Relaxed crystal structures

Nb2SnC (P63/mmc), relaxed in r2SCAN+rVV10:
{"group": "P6_3/mmc", "cell": {"a": 3.259, "c": 13.734}, "sites": [["Nb", "4f", "1/3", "2/3", 0.0828], ["Sn", "2d", "1/3", "2/3", 0.75], ["C", "2a", 0, 0, 0]]}

NbRu3C (Pm-3m), relaxed in r2SCAN+rVV10:
{"group": "Pm-3m", "cell": {"a": 4.021}, "sites": [["Nb", "1a", 0, 0, 0], ["C", "1b", 0.5, 0.5, 0.5], ["Ru", "3c", 0, 0.5, 0.5]]}

ZrNb6C (I4/mmm), relaxed in r2SCAN+rVV10:
{"group": "I4/mmm", "cell": {"a": 3.334, "c": 24.457}, "sites": [["C", "2a", 0, 0, 0], ["Zr", "2b", 0, 0, 0.5], ["Nb", "4e", 0, 0, 0.0871], ["Nb", "4e", 0, 0, 0.3496], ["Nb", "4e", 0, 0, 0.216]]}

HfNb6C (I4/mmm), relaxed in r2SCAN+rVV10:
{"group": "I4/mmm", "cell": {"a": 3.31, "c": 24.573}, "sites": [["C", "2a", 0, 0, 0], ["Hf", "2b", 0, 0, 0.5], ["Nb", "4e", 0, 0, 0.0866], ["Nb", "4e", 0, 0, 0.3499], ["Nb", "4e", 0, 0, 0.2158]]}

TiNb6C (I4/mmm), relaxed in r2SCAN+rVV10:
{"group": "I4/mmm", "cell": {"a": 3.235, "c": 24.921}, "sites": [["C", "2a", 0, 0, 0], ["Ti", "2b", 0, 0, 0.5], ["Nb", "4e", 0, 0, 0.0839], ["Nb", "4e", 0, 0, 0.3504], ["Nb", "4e", 0, 0, 0.2153]]}

Nb7C (I4/mmm), relaxed in r2SCAN+rVV10:
{"group": "I4/mmm", "cell": {"a": 3.264, "c": 24.705}, "sites": [["C", "2a", 0, 0, 0], ["Nb", "2b", 0, 0, 0.5], ["Nb", "4e", 0, 0, 0.0848], ["Nb", "4e", 0, 0, 0.3503], ["Nb", "4e", 0, 0, 0.2155]]}

Nb2AuC (P63/mmc), relaxed in r2SCAN+rVV10:
{"group": "P6_3/mmc", "cell": {"a": 3.151, "c": 13.807}, "sites": [["Nb", "4f", "1/3", "2/3", 0.0861], ["Au", "2d", "1/3", "2/3", 0.75], ["C", "2a", 0, 0, 0]]}

TiNbC (P3m1), relaxed in r2SCAN+rVV10:
{"group": "P3m1", "cell": {"a": 3.079, "c": 4.932}, "sites": [["C", "1a", 0, 0, 0], ["Nb", "1b", "1/3", "2/3", 0.2579], ["Ti", "1c", "2/3", "1/3", 0.7635]]}

TiNb3C2 (Pm), relaxed in r2SCAN+rVV10:
{"group": "Pm", "cell": {"a": 5.299, "b": 3.147, "c": 4.961, "beta": 84.05}, "sites": [["C", "1a", 0, 0, 0], ["C", "1b", 0.5051, 0.5, -0.0048], ["Nb", "1a", 0.3117, 0, 0.2523], ["Nb", "1b", 0.8082, 0.5, 0.2539], ["Ti", "1a", 0.6946, 0, 0.7561], ["Nb", "1b", 0.1954, 0.5, 0.7507]]}

Nb4Ru2C (P4/mmm), relaxed in r2SCAN+rVV10:
{"group": "P4/mmm", "cell": {"a": 3.07, "c": 11.142}, "sites": [["C", "1a", 0, 0, 0], ["Nb", "1c", 0.5, 0.5, 0], ["Nb", "2g", 0, 0, 0.1987], ["Ru", "2h", 0.5, 0.5, 0.3614], ["Nb", "1b", 0, 0, 0.5]]}

Ti2Nb5C (C2/m), relaxed in r2SCAN+rVV10:
{"group": "C2/m", "cell": {"a": 4.989, "b": 3.205, "c": 16.115, "beta": 95.58}, "sites": [["C", "2a", 0, 0, 0], ["Ti", "4i", 0.3615, 0, 0.0733], ["Nb", "4i", 0.9115, 0, 0.2236], ["Nb", "4i", 0.4553, 0, 0.359], ["Nb", "2c", 0, 0, 0.5]]}

Ti3Nb4C (C2/m), relaxed in r2SCAN+rVV10:
{"group": "C2/m", "cell": {"a": 4.99, "b": 3.193, "c": 16.063, "beta": 95.73}, "sites": [["C", "2a", 0, 0, 0], ["Ti", "4i", 0.3621, 0, 0.0736], ["Nb", "4i", 0.9126, 0, 0.2243], ["Nb", "4i", 0.4567, 0, 0.3589], ["Ti", "2c", 0, 0, 0.5]]}

Ti2Nb4C (C2/m), relaxed in r2SCAN+rVV10:
{"group": "C2/m", "cell": {"a": 5.016, "b": 3.191, "c": 13.824, "beta": 93.81}, "sites": [["C", "2a", 0, 0, 0], ["Ti", "4i", 0.6777, 0, 0.0851], ["Nb", "4i", 0.2078, 0, 0.2601], ["Nb", "4i", 0.7348, 0, 0.4174]]}

TaNb6C (Cm), relaxed in r2SCAN+rVV10:
{"group": "Cm", "cell": {"a": 5.065, "b": 3.229, "c": 16.241, "beta": 97.15}, "sites": [["C", "2a", 0, 0, 0], ["Ta", "2a", 0.3665, 0, 0.0775], ["Nb", "2a", 0.8936, 0, 0.2258], ["Nb", "2a", 0.4414, 0, 0.3612], ["Nb", "2a", -0.0065, 0, 0.499], ["Nb", "2a", 0.5465, 0, 0.6374], ["Nb", "2a", 0.0949, 0, 0.7722], ["Nb", "2a", 0.6329, 0, 0.9209]]}
